Relaxed crystal structures

BaYFe4O7 (P1), relaxed in r2SCAN+U:
{"group": "P1", "cell": {"a": 6.17, "b": 6.32, "c": 6.329, "alpha": 118.42, "beta": 118.26, "gamma": 91.67}, "sites": [["Ba", "1a", 0, 0, 0], ["Y", "1a", 0.7378, 0.2412, 0.5006], ["Fe", "1a", 0.349, 0.6374, 0.7592], ["Fe", "1a", 0.3798, 0.6098, 0.2999], ["Fe", "1a", 0.3856, 0.1304, 0.7511], ["Fe", "1a", 0.8718, 0.6401, 0.2527], ["O", "1a", 0.4173, 0.4147, 0.4692], ["O", "1a", 0.4646, 0.0098, 0.0183], ["O", "1a", 0.4979, 0.5097, 0.0188], ["O", "1a", 0.5573, 0.9702, 0.553], ["O", "1a", 0.9595, 0.561, 0.5292], ["O", "1a", 0.9828, 0.4747, 0.9997], ["O", "1a", 0.9984, 0.998, 0.4335]]}
